Relaxed point defects in AlTlBeO4 (Pnma)

Each is one defect in a periodic cell, named by the atoms that it adds and removes. Nearby atoms may have rearranged, and its site needn't be the most stable one. Unless it was free, the lattice is the bulk crystal's, which may come from another functional.

One Tl vacancy (Al16Be16O64Tl15, charge -2, atomic moments summing to 0.9 μB), loosely relaxed in r2SCAN:
111
Lattice="0 -5.8751 -9.2325 0 5.8751 -9.2325 10.6978 -5.8751 0" pbc="T T T"
O 6.875 -3.125 -17.292
Tl 2.415 -1.396 -16.17
Tl 8.333 -4.405 -16.059
Al 5.365 -2.932 -16.149
O 6.004 -1.475 -15.129
O 9.153 -6.096 -14.996
O 6.107 -4.406 -15.049
O 3.861 -2.766 -15
O 3.869 -0.229 -15.025
O 0.567 1.47 -14.988
O 0.602 -1.471 -14.883
Be 4.551 -1.44 -14.211
Tl 2.939 -4.405 -13.926
Al 0.031 0.048 -13.883
Al 0.03 2.892 -13.884
Al -0.001 -2.934 -13.843
Tl 7.764 -1.471 -13.752
Be 6.153 -4.405 -13.475
O 9.924 -7.375 -12.753
O 10.026 -4.405 -12.829
O 6.85 -5.684 -12.672
O 1.515 -3.119 -12.706
O 6.849 -3.126 -12.672
O 1.402 0.165 -12.671
O 1.401 2.775 -12.671
O 4.722 -4.405 -12.567
O 4.624 -1.479 -12.632
Be 0.819 -4.406 -11.91
Be 0.847 1.469 -11.921
Tl 2.412 -1.379 -11.697
Al 5.334 0.019 -11.559
Al 5.337 -5.878 -11.54
Tl 8.304 -4.405 -11.465
Al 5.336 -2.933 -11.54
Be 9.904 -7.337 -11.181
Be 9.904 -1.473 -11.181
O 5.967 -7.345 -10.515
O 5.967 -1.465 -10.515
O 9.185 -8.622 -10.383
O 3.815 -6.079 -10.411
O 9.197 -6.057 -10.37
O 6.072 -4.405 -10.439
O 9.198 -2.753 -10.37
O 3.815 -2.731 -10.411
O 3.854 -0.17 -10.385
O 9.184 -0.189 -10.383
O 6.129 1.469 -10.426
O 0.74 -4.406 -10.341
O 0.624 -1.473 -10.263
O 0.764 1.47 -10.309
O 0.623 4.412 -10.263
Be 4.534 -7.353 -9.602
Be 4.534 -1.457 -9.601
Tl 2.938 -4.405 -9.328
Tl 2.945 1.47 -9.287
Tl 7.75 -7.34 -9.158
Al 0.002 -2.936 -9.245
Tl 7.749 -1.471 -9.157
Al 0.026 -0.006 -9.227
Al 0.025 2.945 -9.227
Be 6.138 -4.405 -8.867
Be 6.174 1.469 -8.856
O 10.054 -10.281 -8.246
O 10.102 -4.406 -8.198
O 9.948 -7.34 -8.136
O 1.49 -5.682 -8.097
O 6.852 -5.685 -8.072
O 1.489 -3.128 -8.097
O 6.852 -3.125 -8.072
O 9.949 -1.47 -8.136
O 1.531 0.161 -8.053
O 6.875 0.189 -8.059
O 1.531 2.778 -8.052
O 4.628 -7.357 -8.032
O 4.725 -4.405 -7.971
O 4.628 -1.453 -8.032
O 4.749 1.47 -7.945
Be 0.793 -4.405 -7.272
Be 0.826 1.469 -7.276
Al 5.323 -5.869 -6.908
Tl 8.295 -4.404 -6.859
Al 5.323 -2.941 -6.908
Tl 2.415 -1.541 -6.937
Al 5.364 -0.004 -6.917
Be 9.885 -7.328 -6.56
Be 9.885 -1.482 -6.56
O 6.004 -1.461 -5.897
O 9.152 -8.589 -5.763
O 9.199 -6.037 -5.771
O 6.093 -4.406 -5.844
O 9.2 -2.773 -5.77
O 3.869 -2.707 -5.792
O 3.861 -0.17 -5.767
O 0.601 -1.464 -5.65
O 0.75 1.469 -5.706
Be 4.549 -1.496 -4.979
Al 0 -0.002 -4.611
Tl 7.764 -1.464 -4.52
Be 6.08 -4.405 -4.267
O 10.082 -4.406 -3.583
O 9.924 -7.311 -3.521
O 6.863 -5.694 -3.464
O 6.864 -3.116 -3.464
O 1.515 0.183 -3.473
O 4.624 -1.456 -3.4
O 4.775 -4.405 -3.319
Tl 2.413 -1.557 -2.465
Al 5.334 -2.954 -2.328
Tl 8.291 -4.404 -2.237
O 3.855 -2.765 -1.153
Al 0.002 0 -0.013

One interstitial O atom (Al16Be16O65Tl16, charge -2), loosely relaxed in r2SCAN:
113
Lattice="0 -5.8751 -9.2325 0 5.8751 -9.2325 10.6978 -5.8751 0" pbc="T T T"
O 6.847 -3.159 -17.308
Al 5.314 -2.962 -16.183
Tl 8.279 -4.425 -16.099
Tl 2.349 -1.425 -16.081
O 6.015 -1.515 -15.16
O 6.073 -4.445 -15.068
O 0.42 -1.668 -15.086
O 3.95 -0.18 -15.065
O 9.135 -6.091 -15.028
O 3.854 -2.756 -14.996
O 0.662 1.488 -15.016
Be 4.578 -1.454 -14.225
Al 0.036 -0.08 -13.981
Tl 2.922 -4.396 -13.912
Al 0.008 2.882 -13.891
Tl 7.742 -1.498 -13.765
O 1.772 -0.43 -13.617
Be 6.153 -4.437 -13.499
O 9.979 -7.367 -12.791
O 10.254 -4.55 -12.802
O 6.87 -5.701 -12.685
O 6.881 -3.178 -12.705
O 1.49 -3.137 -12.706
O 4.734 -4.431 -12.591
O 4.685 -1.471 -12.649
Be 0.805 -4.407 -11.924
Tl 2.406 -1.312 -11.685
Be 0.887 1.609 -11.739
Al 5.353 -2.967 -11.559
O 2.251 0.885 -11.589
Al 5.357 -5.883 -11.538
Tl 8.377 -4.411 -11.513
Al 5.397 -0.032 -11.511
Be 9.902 -7.335 -11.211
Be 9.859 -1.466 -11.184
O 5.983 -7.35 -10.522
O 6.082 -4.431 -10.457
O 6.032 -1.56 -10.53
O 9.203 -8.623 -10.411
O 3.842 -6.07 -10.4
O 9.125 -6.09 -10.39
O 3.826 -2.767 -10.438
O 9.098 -2.711 -10.395
O 9.181 -0.17 -10.388
O 6.149 1.47 -10.435
O 0.735 -4.406 -10.348
O 0.597 -1.424 -10.282
O 4.055 -0.24 -10.262
O 0.58 4.409 -10.26
O 0.42 1.572 -10.233
Be 4.538 -7.365 -9.597
Be 4.582 -1.537 -9.578
Tl 2.874 1.411 -9.463
Tl 2.938 -4.4 -9.335
Al 0 -2.916 -9.271
Tl 7.734 -7.386 -9.163
Al 10.629 -5.837 -9.229
Al 10.631 -2.908 -9.179
Tl 7.714 -1.484 -9.145
Be 6.141 -4.414 -8.888
Be 6.114 1.437 -8.868
O 10.05 -10.268 -8.247
O 9.846 -1.474 -8.172
O 9.912 -7.351 -8.145
O 1.481 -5.695 -8.097
O 6.844 -5.711 -8.097
O 10.018 -4.393 -8.109
O 1.49 -3.111 -8.125
O 6.824 -3.148 -8.064
O 1.469 0.183 -8.115
O 6.818 0.154 -8.068
O 1.51 2.765 -8.089
O 4.626 -7.375 -8.038
O 4.719 -4.432 -7.972
O 4.589 -1.546 -7.992
O 4.694 1.446 -7.964
Be 0.785 -4.394 -7.327
Be 0.806 1.478 -7.293
Al 5.353 -5.92 -6.969
Tl 2.388 -1.481 -7.005
Al 5.315 -2.984 -6.9
Al 5.307 -0.023 -6.928
Tl 8.237 -4.463 -6.826
Be 9.868 -7.366 -6.566
Be 9.751 -1.556 -6.608
O 5.928 -1.494 -5.887
O 9.167 -8.667 -5.754
O 9.171 -6.102 -5.761
O 6.11 -4.426 -5.827
O 3.802 -0.208 -5.771
O 3.801 -2.816 -5.731
O 9.039 -2.8 -5.73
O 0.586 -1.488 -5.678
O 0.728 1.421 -5.714
Be 4.509 -1.508 -4.975
Al 10.685 -5.913 -4.622
Al 10.66 -2.983 -4.64
Tl 2.945 -4.487 -4.53
Tl 7.714 -1.47 -4.532
Be 6.175 -4.427 -4.245
O 10.062 -4.437 -3.602
O 9.905 -7.367 -3.529
O 1.429 -2.992 -3.509
O 1.49 0.162 -3.47
O 6.901 -5.705 -3.448
O 6.88 -3.133 -3.442
O 4.623 -1.48 -3.406
O 4.815 -4.428 -3.33
Tl 2.409 -1.476 -2.369
Al 5.364 -2.956 -2.306
Tl 8.307 -4.408 -2.225
O 3.872 -2.748 -1.167
Al 10.682 -5.864 -0.024

One interstitial O atom (Al16Be16O65Tl16, charge -1, atomic moments summing to 0.9 μB), loosely relaxed in r2SCAN:
113
Lattice="0 -5.8751 -9.2325 0 5.8751 -9.2325 10.6978 -5.8751 0" pbc="T T T"
O 6.84 -3.149 -17.309
Al 5.319 -2.965 -16.17
Tl 2.389 -1.459 -16.193
Tl 8.275 -4.413 -16.102
O 6.074 -4.439 -15.067
O 5.985 -1.504 -15.147
O 3.896 -0.186 -15.058
O 9.144 -6.081 -15.03
O 3.838 -2.759 -15
O 0.497 -1.601 -15.034
O 0.686 1.49 -14.992
Be 4.549 -1.465 -14.217
Al 10.678 -5.92 -13.955
Tl 2.927 -4.406 -13.921
Al 0.005 2.907 -13.882
Tl 7.739 -1.493 -13.77
Be 6.149 -4.438 -13.496
O 1.708 -0.42 -13.499
O 9.959 -7.353 -12.787
O 10.219 -4.517 -12.796
O 6.864 -5.708 -12.688
O 6.872 -3.17 -12.701
O 1.491 -3.142 -12.7
O 4.729 -4.432 -12.582
O 4.649 -1.481 -12.639
Be 0.795 -4.411 -11.92
O 2.157 0.731 -11.769
Be 0.858 1.595 -11.786
Al 5.357 -2.969 -11.552
Tl 2.421 -1.447 -11.612
Al 5.351 -5.893 -11.54
Tl 8.34 -4.411 -11.5
Al 5.376 -0.03 -11.521
Be 9.896 -7.333 -11.206
Be 9.87 -1.468 -11.185
O 5.966 -7.365 -10.517
O 6.09 -4.438 -10.455
O 6.014 -1.539 -10.523
O 9.191 -8.617 -10.404
O 3.836 -6.082 -10.398
O 9.155 -6.07 -10.387
O 3.846 -2.781 -10.406
O 9.135 -2.73 -10.39
O 9.179 -0.177 -10.387
O 6.125 1.462 -10.441
O 0.733 -4.403 -10.344
O 0.6 -1.438 -10.277
O 3.994 -0.235 -10.281
O 0.594 4.418 -10.262
O 0.552 1.576 -10.236
Be 4.531 -7.378 -9.6
Be 4.584 -1.522 -9.569
Tl 2.893 1.41 -9.418
Al 10.69 -8.796 -9.259
Tl 2.937 -4.416 -9.316
Tl 7.735 -7.375 -9.163
Al 10.649 -5.847 -9.226
Al 10.652 -2.906 -9.191
Tl 7.729 -1.483 -9.148
Be 6.145 -4.422 -8.883
Be 6.117 1.442 -8.871
O 10.055 -10.27 -8.234
O 9.884 -1.47 -8.164
O 9.92 -7.346 -8.144
O 1.484 -5.69 -8.096
O 6.843 -5.715 -8.088
O 10.035 -4.396 -8.14
O 1.493 -3.112 -8.116
O 6.836 -3.148 -8.069
O 1.482 0.184 -8.11
O 6.827 0.161 -8.071
O 1.509 2.759 -8.086
O 4.607 -7.376 -8.035
O 4.721 -4.431 -7.967
O 4.6 -1.528 -7.994
O 4.698 1.447 -7.961
Be 0.787 -4.393 -7.314
Be 0.804 1.475 -7.29
Tl 2.389 -1.48 -7.003
Al 5.347 -5.91 -6.95
Al 5.329 -2.973 -6.911
Al 5.317 -0.021 -6.928
Tl 8.253 -4.445 -6.831
Be 9.87 -7.357 -6.568
Be 9.798 -1.524 -6.602
O 5.942 -1.491 -5.887
O 9.169 -8.657 -5.756
O 9.169 -6.09 -5.764
O 6.1 -4.428 -5.828
O 3.815 -2.797 -5.755
O 9.1 -2.78 -5.75
O 3.81 -0.21 -5.774
O 0.59 -1.476 -5.675
O 0.731 1.438 -5.714
Be 4.52 -1.5 -4.977
Al 10.681 -5.899 -4.624
Tl 2.953 -4.452 -4.61
Al 10.673 -2.966 -4.636
Tl 7.723 -1.483 -4.537
Be 6.166 -4.431 -4.249
O 10.059 -4.426 -3.601
O 9.917 -7.365 -3.53
O 1.454 -3.013 -3.514
O 1.487 0.171 -3.477
O 6.882 -5.71 -3.449
O 6.87 -3.14 -3.449
O 4.613 -1.487 -3.406
O 4.786 -4.43 -3.339
Tl 2.4 -1.462 -2.381
Al 5.354 -2.963 -2.312
Tl 8.298 -4.41 -2.227
O 3.842 -2.774 -1.173
Al 10.683 -5.861 -0.022

One interstitial Be atom (Al16Be17O64Tl16, charge +2), loosely relaxed in r2SCAN:
113
Lattice="0 -5.8751 -9.2325 0 5.8751 -9.2325 10.6978 -5.8751 0" pbc="T T T"
O 6.863 -3.117 -17.254
Tl 2.323 -1.471 -16.338
Tl 8.295 -4.421 -16.08
Al 5.325 -2.945 -16.139
O 6.06 -4.385 -15.056
O 3.727 -2.772 -15.095
O 3.727 -0.168 -15.097
O 9.188 -6.056 -14.994
O 5.891 -1.472 -14.959
O 0.786 1.454 -14.953
O 0.609 -1.471 -14.893
Be 4.147 -1.469 -14.316
Tl 2.966 -4.422 -13.923
Al 0.011 -0.006 -13.86
Be 6.116 -4.349 -13.497
Be 5.901 -1.474 -13.342
O 9.941 -7.346 -12.752
O 10.101 -4.387 -12.834
O 6.661 -2.869 -12.799
O 6.662 -0.073 -12.799
O 6.907 -5.583 -12.696
O 1.517 -3.121 -12.709
O 4.465 -1.468 -12.743
O 1.517 0.178 -12.71
O 1.566 2.74 -12.682
O 4.736 -4.404 -12.538
Be 0.824 -4.403 -11.9
Be 0.824 1.46 -11.9
Tl 2.329 -1.472 -11.575
Al 5.384 -5.89 -11.542
Tl 8.335 -4.426 -11.464
Al 5.303 -3.021 -11.414
Al 5.301 0.077 -11.417
Be 9.874 -7.346 -11.173
Be 9.932 -1.471 -11.172
O 6.026 -7.347 -10.518
O 5.901 -1.472 -10.526
O 9.182 -8.62 -10.363
O 3.884 -6.067 -10.378
O 9.182 -6.072 -10.363
O 6.133 -4.396 -10.435
O 3.799 -2.753 -10.378
O 9.166 -2.748 -10.423
O 3.799 -0.189 -10.378
O 9.166 -0.193 -10.423
O 6.132 1.452 -10.436
O 0.728 -4.404 -10.335
O 0.601 -1.471 -10.26
O 0.729 1.462 -10.335
O 0.614 4.405 -10.258
Be 4.599 -7.347 -9.576
Be 4.499 -1.471 -9.576
Tl 2.939 -4.431 -9.3
Tl 2.94 1.489 -9.299
Al 10.674 -2.951 -9.246
Al 0 -2.943 -9.233
Tl 7.728 -1.471 -9.161
Al 0.001 0.001 -9.233
Tl 7.772 -7.346 -9.107
Be 6.166 -4.419 -8.844
Be 6.167 1.476 -8.845
O 10.066 -10.281 -8.207
O 10.066 -4.411 -8.207
O 9.921 -1.471 -8.156
O 9.982 -7.346 -8.15
O 1.479 -5.681 -8.118
O 1.513 -3.128 -8.093
O 6.857 -3.125 -8.069
O 1.513 0.186 -8.093
O 6.858 0.183 -8.068
O 1.479 2.74 -8.118
O 4.661 -7.346 -7.99
O 6.864 -5.701 -8.021
O 4.733 -4.408 -7.964
O 4.613 -1.471 -8.012
O 4.733 1.467 -7.964
Be 0.807 -4.403 -7.295
Be 0.808 1.461 -7.296
Tl 2.454 -1.471 -7.044
Al 5.325 -5.872 -6.907
Al 5.353 -2.943 -6.919
Al 5.353 0.001 -6.919
Tl 8.297 -4.395 -6.849
Be 10.011 -7.346 -6.6
Be 9.874 -1.471 -6.572
O 5.998 -1.471 -5.887
O 9.312 -8.648 -5.801
O 9.315 -6.042 -5.804
O 6.06 -4.433 -5.824
O 3.863 -2.751 -5.768
O 9.188 -2.761 -5.761
O 3.863 -0.19 -5.767
O 0.787 1.479 -5.721
O 0.712 -1.471 -5.65
Be 4.567 -1.471 -4.975
Tl 2.965 -4.394 -4.69
Al 0.129 -2.972 -4.651
Al 0.13 0.031 -4.652
Al 0.011 2.939 -4.627
Tl 8.162 -7.344 -4.503
Tl 7.755 -1.471 -4.526
Be 6.116 -4.468 -4.266
O 10.101 -4.431 -3.602
O 10.099 -7.347 -3.512
O 6.908 -3.234 -3.464
O 1.567 0.192 -3.45
O 4.683 -1.471 -3.401
O 4.737 -4.412 -3.307
Al 5.384 -2.929 -2.31
Tl 2.435 -1.472 -2.35
Tl 8.334 -4.391 -2.231
O 3.885 -2.751 -1.146
Al 10.673 -5.865 -0.014

One interstitial Al atom (Al17Be16O64Tl16, charge +3), loosely relaxed in r2SCAN:
113
Lattice="0 -5.8751 -9.2325 0 5.8751 -9.2325 10.6978 -5.8751 0" pbc="T T T"
O 6.851 -3.118 -17.294
Tl 2.507 -1.468 -16.77
Tl 8.289 -4.408 -16.062
Al 5.371 -2.956 -16.145
O 6.05 -4.378 -15.052
O 5.951 -1.471 -15.127
O 9.256 -6.071 -15.015
O 3.654 -2.656 -14.931
O 0.795 -1.471 -14.938
O 3.655 -0.283 -14.933
O 0.763 1.492 -14.929
Be 4.701 -1.47 -14.19
Al 2.397 -1.472 -14.009
Tl 2.974 -4.51 -13.906
Al 0.004 0.023 -13.864
Tl 7.796 -1.47 -13.721
Be 6.155 -4.406 -13.485
O 1.728 -0.104 -12.95
O 1.724 -2.84 -12.945
O 10.01 -7.345 -12.79
O 10.139 -4.447 -12.787
O 6.866 -5.686 -12.704
O 6.841 -3.113 -12.694
O 4.505 -1.469 -12.655
O 1.505 2.734 -12.658
O 4.726 -4.412 -12.56
Be 0.698 -4.571 -11.83
Be 0.692 1.643 -11.825
Al 5.36 -5.876 -11.541
Tl 8.261 -4.41 -11.453
Al 5.351 -2.948 -11.539
Al 5.352 0.01 -11.539
Be 9.843 -7.343 -11.207
Tl 2.357 -1.468 -11.241
Be 9.891 -1.468 -11.182
O 5.979 -7.345 -10.519
O 5.986 -1.47 -10.54
O 9.162 -8.625 -10.393
O 3.845 -6.062 -10.361
O 9.161 -6.062 -10.393
O 6.086 -4.414 -10.443
O 3.888 -2.754 -10.35
O 9.189 -2.755 -10.398
O 9.189 -0.182 -10.397
O 6.087 1.474 -10.443
O 0.739 -4.366 -10.323
O 3.888 -0.184 -10.349
O 0.738 1.43 -10.322
O 0.535 -1.468 -10.237
O 0.63 4.407 -10.245
Be 4.601 -7.345 -9.627
Be 4.629 -1.469 -9.563
Tl 2.948 -4.385 -9.302
Tl 2.949 1.45 -9.302
Al 10.634 -8.821 -9.206
Tl 7.75 -7.345 -9.151
Al 10.634 -5.866 -9.206
Al 10.651 -2.943 -9.228
Tl 7.745 -1.47 -9.151
Al 10.651 0.007 -9.229
Be 6.157 -4.421 -8.868
Be 6.157 1.481 -8.868
O 10.054 -10.28 -8.191
O 10.054 -4.407 -8.19
O 9.952 -1.469 -8.154
O 9.92 -7.343 -8.127
O 6.851 -5.697 -8.061
O 1.468 -5.641 -8.116
O 1.489 -3.106 -8.101
O 6.859 -3.136 -8.063
O 1.49 0.169 -8.102
O 6.86 0.196 -8.063
O 1.469 2.704 -8.115
O 4.634 -7.346 -8.02
O 4.64 -1.469 -8.007
O 4.709 -4.429 -7.932
O 4.709 1.49 -7.932
Be 0.791 -4.375 -7.272
Be 0.791 1.437 -7.273
Tl 2.397 -1.47 -7.011
Al 5.37 -5.86 -6.912
Al 5.359 -2.935 -6.924
Al 5.36 -0.005 -6.924
Tl 8.289 -4.406 -6.83
Be 9.878 -7.344 -6.554
Be 9.909 -1.469 -6.598
O 5.99 -1.471 -5.881
O 6.05 -4.437 -5.819
O 3.851 -2.732 -5.791
O 9.255 -2.742 -5.782
O 3.852 -0.208 -5.792
O 9.186 -8.636 -5.739
O 9.186 -6.053 -5.739
O 0.762 1.444 -5.697
O 0.628 -1.469 -5.644
Be 4.569 -1.47 -4.973
Tl 2.974 -4.304 -4.674
Al 0.013 -2.934 -4.629
Tl 7.776 -1.468 -4.552
Al 0.013 -0.004 -4.628
Al 0.002 2.913 -4.633
Be 6.155 -4.408 -4.253
O 10.138 -4.367 -3.556
O 9.986 -7.344 -3.517
O 6.842 -5.701 -3.462
O 6.866 -3.128 -3.472
O 4.588 -1.469 -3.396
O 1.505 0.204 -3.426
O 4.727 -4.402 -3.328
Tl 2.42 -1.469 -2.359
Al 5.36 -2.937 -2.308
Tl 8.263 -4.403 -2.22
O 3.845 -2.752 -1.129

One interstitial Tl atom (Al16Be16O64Tl17, charge +3), loosely relaxed in r2SCAN:
113
Lattice="0 -5.8751 -9.2325 0 5.8751 -9.2325 10.6978 -5.8751 0" pbc="T T T"
O 6.851 -3.151 -17.341
Tl 2.523 -1.468 -16.651
Al 5.392 -2.975 -16.199
Tl 8.261 -4.401 -16.055
O 6.06 -1.469 -15.222
O 6.082 -4.408 -15.092
O 9.189 -6.067 -14.999
O 3.852 -2.758 -15.027
O 3.851 -0.181 -15.027
O 0.77 1.457 -14.895
O 0.66 -1.467 -14.826
Be 4.836 -1.468 -14.288
Al 10.594 -5.847 -13.812
Al 10.691 -2.93 -13.815
Tl 2.532 -1.471 -13.684
Tl 7.811 -1.468 -13.72
Be 6.145 -4.412 -13.52
O 10.068 -4.407 -12.779
O 9.891 -7.343 -12.737
O 6.834 -5.678 -12.71
O 6.834 -3.121 -12.729
O 4.632 -1.468 -12.718
O 1.489 2.733 -12.652
O 4.699 -4.398 -12.605
O 1.491 -3.054 -12.61
O 1.494 0.117 -12.611
Be 0.761 -4.422 -11.848
Be 0.761 1.484 -11.848
Al 5.33 -5.875 -11.574
Al 5.363 -2.955 -11.566
Al 5.363 0.017 -11.566
Tl 8.248 -4.392 -11.452
Be 9.74 -7.343 -11.168
Be 9.888 -1.468 -11.157
Tl 2.268 -1.466 -10.908
O 5.95 -7.345 -10.554
O 5.991 -1.469 -10.573
O 6.066 -4.398 -10.48
O 6.066 1.459 -10.479
O 9.102 -8.642 -10.353
O 3.823 -6.057 -10.399
O 9.102 -6.045 -10.353
O 3.89 -2.759 -10.377
O 9.18 -2.754 -10.375
O 3.892 -0.178 -10.375
O 9.179 -0.183 -10.374
O 0.706 -4.379 -10.289
O 0.707 1.441 -10.289
O 0.41 -1.469 -10.177
O 0.621 4.407 -10.226
Be 4.569 -7.344 -9.657
Be 4.668 -1.469 -9.589
Tl 2.931 -4.415 -9.302
Tl 2.931 1.478 -9.301
Al 10.568 -8.841 -9.158
Al 10.568 -5.847 -9.158
Al 10.656 -2.941 -9.218
Tl 7.755 -1.469 -9.151
Al 10.655 0.003 -9.217
Tl 7.687 -7.345 -9.144
Be 6.152 -4.392 -8.909
Be 6.152 1.453 -8.909
O 10.048 -10.3 -8.147
O 4.637 -7.344 -8.065
O 9.876 -7.344 -8.088
O 1.476 -5.659 -8.076
O 6.851 -5.663 -8.109
O 10.049 -4.387 -8.146
O 1.471 -3.107 -8.097
O 6.854 -3.125 -8.099
O 9.954 -1.469 -8.127
O 1.472 0.17 -8.097
O 6.854 0.186 -8.099
O 1.476 2.721 -8.075
O 4.714 -4.405 -7.981
O 4.631 -1.469 -8.042
O 4.715 1.468 -7.98
Be 0.787 -4.393 -7.246
Be 0.787 1.456 -7.246
Al 5.392 -5.839 -6.968
Al 5.357 -2.924 -6.966
Tl 2.374 -1.469 -7.004
Al 5.357 -0.015 -6.966
Tl 8.261 -4.411 -6.823
Be 9.843 -1.469 -6.578
Be 9.869 -7.343 -6.525
O 6.082 -4.407 -5.859
O 5.978 -1.47 -5.917
O 3.852 -2.729 -5.833
O 9.19 -2.745 -5.767
O 3.852 -0.21 -5.833
O 9.195 -8.642 -5.727
O 9.195 -6.045 -5.727
O 0.771 1.481 -5.661
O 0.625 -1.468 -5.614
Be 4.562 -1.469 -5.007
Tl 2.94 -4.252 -4.696
Tl 2.94 1.313 -4.695
Al 10.69 -5.882 -4.583
Al 10.594 -2.964 -4.578
Tl 7.711 -1.469 -4.542
Be 6.145 -4.401 -4.288
O 9.97 -7.344 -3.493
O 6.834 -5.692 -3.497
O 10.067 -4.405 -3.547
O 6.834 -3.135 -3.478
O 4.699 -4.415 -3.372
O 4.569 -1.469 -3.432
O 1.489 0.206 -3.419
Tl 2.382 -1.469 -2.361
Al 5.33 -2.938 -2.341
Tl 8.248 -4.42 -2.219
O 3.824 -2.757 -1.166

One interstitial Tl atom (Al16Be16O64Tl17, charge +1), loosely relaxed in r2SCAN:
113
Lattice="0 -5.8751 -9.2325 0 5.8751 -9.2325 10.6978 -5.8751 0" pbc="T T T"
O 6.819 -3.11 -17.303
Tl 2.331 -1.471 -16.26
Al 5.229 -2.971 -16.243
Tl 8.283 -4.403 -16.082
O 5.778 -1.47 -15.26
O 6.039 -4.417 -15.113
O 3.765 -2.764 -15.054
O 3.765 -0.177 -15.054
O 9.173 -6.053 -14.989
O 0.74 1.474 -14.92
O 0.598 -1.471 -14.845
Be 4.417 -1.47 -14.248
Tl 2.908 -4.413 -13.968
Al 10.678 -5.873 -13.823
Be 6.065 -4.476 -13.534
O 10.067 -4.387 -12.796
O 6.722 -3.216 -12.792
O 9.907 -7.346 -12.743
O 6.797 -5.731 -12.721
O 1.469 -3.109 -12.69
O 4.543 -1.47 -12.682
O 1.469 0.168 -12.69
O 1.559 2.696 -12.68
O 4.641 -4.461 -12.594
Be 0.809 -4.387 -11.883
Tl 7.915 -1.471 -11.856
Be 0.81 1.446 -11.883
Al 5.306 -5.896 -11.567
Al 5.252 -2.986 -11.607
Tl 2.362 -1.471 -11.622
Al 5.252 0.046 -11.606
Tl 8.258 -4.489 -11.498
Be 9.881 -7.345 -11.172
Be 10.202 -1.466 -11.097
O 5.976 -1.47 -10.567
O 5.935 -7.345 -10.528
O 6.082 -4.42 -10.484
O 6.081 1.48 -10.484
O 9.173 -8.626 -10.366
O 3.814 -6.06 -10.42
O 9.173 -6.066 -10.366
O 3.831 -2.747 -10.418
O 3.831 -0.194 -10.418
O 0.75 -4.393 -10.308
O 9.267 -2.779 -10.317
O 0.599 -1.47 -10.262
O 9.271 -0.162 -10.321
O 0.749 1.452 -10.309
O 0.744 4.405 -10.139
Be 4.484 -7.345 -9.632
Be 4.542 -1.47 -9.628
Tl 2.913 -4.404 -9.356
Tl 2.912 1.463 -9.356
Al 10.689 -8.803 -9.219
Tl 7.713 -7.346 -9.186
Al 10.688 -5.887 -9.219
Al 0.045 -5.843 -9.179
Al 0.044 2.902 -9.18
Be 6.138 -4.416 -8.913
Tl 7.869 -1.471 -8.901
Be 6.138 1.476 -8.913
O 10.072 -10.269 -8.176
O 10.072 -4.423 -8.175
O 4.508 -7.346 -8.075
O 9.956 -7.345 -8.145
O 6.819 -5.706 -8.071
O 1.499 -3.115 -8.086
O 6.849 -3.149 -8.096
O 4.624 -1.47 -8.065
O 9.989 -1.47 -8.079
O 1.5 0.175 -8.087
O 6.85 0.208 -8.097
O 1.51 -5.649 -8.046
O 4.699 -4.384 -8.02
O 4.699 1.444 -8.02
O 1.51 2.709 -8.047
Be 0.805 -4.374 -7.258
Be 0.805 1.433 -7.259
Al 5.229 -5.845 -7.01
Al 5.325 -2.935 -6.958
Tl 2.433 -1.47 -7.05
Al 5.325 -0.006 -6.958
Tl 8.283 -4.414 -6.849
Be 10.021 -7.345 -6.586
Be 9.904 -1.47 -6.508
O 6.038 -4.4 -5.88
O 5.97 -1.471 -5.943
O 9.294 -8.643 -5.803
O 9.293 -6.05 -5.803
O 3.838 -2.751 -5.817
O 9.173 -2.763 -5.757
O 3.838 -0.189 -5.817
O 0.74 1.46 -5.688
O 0.694 -1.47 -5.645
Tl 7.614 -7.348 -5.181
Be 4.532 -1.47 -5.015
Tl 2.909 -4.404 -4.735
Al 0.062 -2.928 -4.587
Al 10.677 -2.943 -4.591
Tl 7.728 -1.47 -4.565
Al 0.062 -0.014 -4.588
Be 6.065 -4.34 -4.301
O 6.724 -5.599 -3.557
O 10.067 -4.429 -3.564
O 6.797 -3.084 -3.489
O 10.281 -7.345 -3.433
O 4.642 -4.355 -3.361
O 4.576 -1.47 -3.439
O 1.558 0.238 -3.447
Tl 2.418 -1.47 -2.455
Tl 8.258 -4.327 -2.266
Al 5.306 -2.919 -2.335
O 3.814 -2.756 -1.188
